Relaxed surfaces of SrBeI4 (I41/amd)

Miller indices refer to the conventional cell with roughly a = 10.4 Å, c = 8.9 Å. A slab's termination, or an adsorbate's site, needn't be the most stable one. Unless it was free, the lattice is the bulk crystal's, which may come from another functional.

A (100) slab (4 Be, 16 I and 4 Sr atoms), relaxed in r2SCAN+rVV10 with the first 4 atoms held:
24
Lattice="8.7185 0 0 0 10.3544 0 0 0 24.3427" pbc="T T F"
I 0.411 2.589 11.466
I 8.307 7.766 11.466
I 3.948 2.589 12.877
I 4.771 7.766 12.877
I 0.52 2.589 7.619
I 8.199 7.766 7.619
I 6.122 0.74 9.467
Be 7.743 2.589 9.451
I 6.122 4.437 9.467
I 2.597 5.918 9.467
Be 0.975 7.766 9.451
I 2.597 9.614 9.467
Sr 3.203 2.589 9.639
Sr 5.515 7.766 9.639
Sr 1.156 2.589 14.703
Sr 7.563 7.766 14.703
I 6.956 0.74 14.876
Be 5.335 2.589 14.892
I 6.956 4.437 14.876
I 1.762 5.918 14.876
Be 3.384 7.766 14.892
I 1.762 9.614 14.876
I 3.84 2.589 16.724
I 4.879 7.766 16.724

A (310) slab (8 Be, 32 I and 8 Sr atoms), relaxed in r2SCAN+rVV10:
48
Lattice="8.7185 0 0 -4.3592 16.3717 0 0 0 30.4325" pbc="T T F"
I 3.673 15.578 7.733
I 2.667 1.061 9.125
I 4.813 9.792 9.188
Be -3.341 15.724 9.434
I -1.887 13.688 9.588
Sr 1.018 15.46 9.764
I 1.677 12.186 9.975
I 3.812 5.055 10.909
Be 3.326 10.558 10.862
Sr -1.259 10.664 11.028
I 3.994 15.885 11.486
I 1.733 8.91 11.716
I -1.754 7.435 12.006
Be 5.37 5.667 12.583
I 4.659 11.511 12.653
I 4.743 0.283 12.768
Sr 1.195 5.789 12.84
I 7.005 3.896 13.096
I 1.797 2.699 14.135
I -0.487 11.764 14.073
Sr 7.672 0.882 14.494
I 4.068 6.342 14.542
Be 3.267 0.844 14.588
I -2.585 15.43 15.148
I 2.585 14.04 15.285
Be 1.092 12.253 15.844
I 0.292 6.755 15.891
Sr 5.406 12.216 15.938
I 2.562 10.399 16.297
I 4.847 1.334 16.359
I 6.073 9.202 17.337
Sr 3.164 7.308 17.592
I -0.383 12.815 17.665
I -0.3 1.587 17.78
Be -1.011 7.431 17.85
I 6.113 5.663 18.427
I 2.626 4.188 18.716
I 4.724 13.584 18.947
Sr 5.618 2.433 19.404
I 0.548 8.042 19.523
Be 1.033 2.539 19.571
I 2.683 0.911 20.457
Sr -1.018 14.009 20.669
I 1.887 15.781 20.845
Be 3.341 13.745 20.999
I -0.454 3.306 21.245
I 1.692 12.036 21.308
I -3.673 13.891 22.7

A (110) slab (4 Be, 16 I and 4 Sr atoms), relaxed in r2SCAN+rVV10:
24
Lattice="8.5211 0 0 -4.0609 7.4912 0 0 0 29.0451" pbc="T T F"
I 0.831 0.173 7.507
I 5.659 3.573 7.507
Be -3.046 5.618 8.765
Sr 3.245 1.873 9.117
I 3.478 5.136 10.167
I -1.048 6.101 10.167
I 5.551 1.327 11.424
I 0.94 2.418 11.424
Sr 1.215 5.618 12.626
Be -1.015 1.873 12.739
I -1.352 3.86 14.042
I 3.782 7.377 14.042
I 2.908 3.86 15.003
I -0.479 7.377 15.003
Be 3.245 1.873 16.306
Sr -3.046 5.618 16.419
I 1.29 1.327 17.621
I 5.2 2.418 17.621
I -0.783 5.136 18.878
I 3.212 6.101 18.878
Sr -1.015 1.873 19.928
Be 1.215 5.618 20.28
I 5.092 0.173 21.538
I 1.399 3.573 21.538

A (321) slab (8 Be, 32 I and 8 Sr atoms), relaxed in r2SCAN+rVV10 with the first 16 atoms held:
48
Lattice="8.5211 0 0 2.6294 20.1084 0 0 0 26.8162" pbc="T T F"
Be 5.675 18.208 11.703
I 3.621 4.089 11.863
I 2.67 0.42 12.226
Be 3.245 6.41 12.385
I 3.127 11.313 12.969
Sr 3.445 14.719 13.067
I 6.93 0.784 13.155
I 5.157 7.461 13.403
I 7.824 10.179 13.413
Sr 1.015 2.921 13.749
I 6.051 16.857 13.661
I 1.333 6.327 13.847
Be 9.736 11.231 14.431
I 10.312 17.22 14.591
I 9.36 13.551 14.953
Be 9.936 19.541 15.113
I 7.679 14.63 7.451
I 5.172 3.949 8.026
I 10.146 19.971 8.14
Sr 9.709 16.814 8.725
I 8.164 11.061 9.236
Be 6.66 5.027 9.421
I 7.163 7.245 9.406
Be 7.617 13.339 9.52
I 7.146 18.335 9.879
Sr 5.458 1.458 10.205
I 2.876 7.765 10.421
I 5.371 13.309 10.548
I 8.046 3.563 10.65
I 3.586 17.225 10.853
Sr 5.522 9.772 11.003
I 9.163 14.572 11.037
I 3.818 3.069 15.779
Sr 7.459 7.869 15.813
I 0.874 0.416 15.963
I 4.935 14.078 16.167
I 7.611 4.332 16.268
I 1.584 9.876 16.395
Sr 7.523 16.183 16.611
I 8.464 19.414 16.937
Be 5.364 4.301 17.296
I 5.818 10.396 17.41
Be 6.321 12.613 17.395
I 4.818 6.579 17.58
Sr 3.272 0.827 18.091
I 5.465 17.778 18.676
I 7.809 13.692 18.79
I 5.302 3.011 19.365
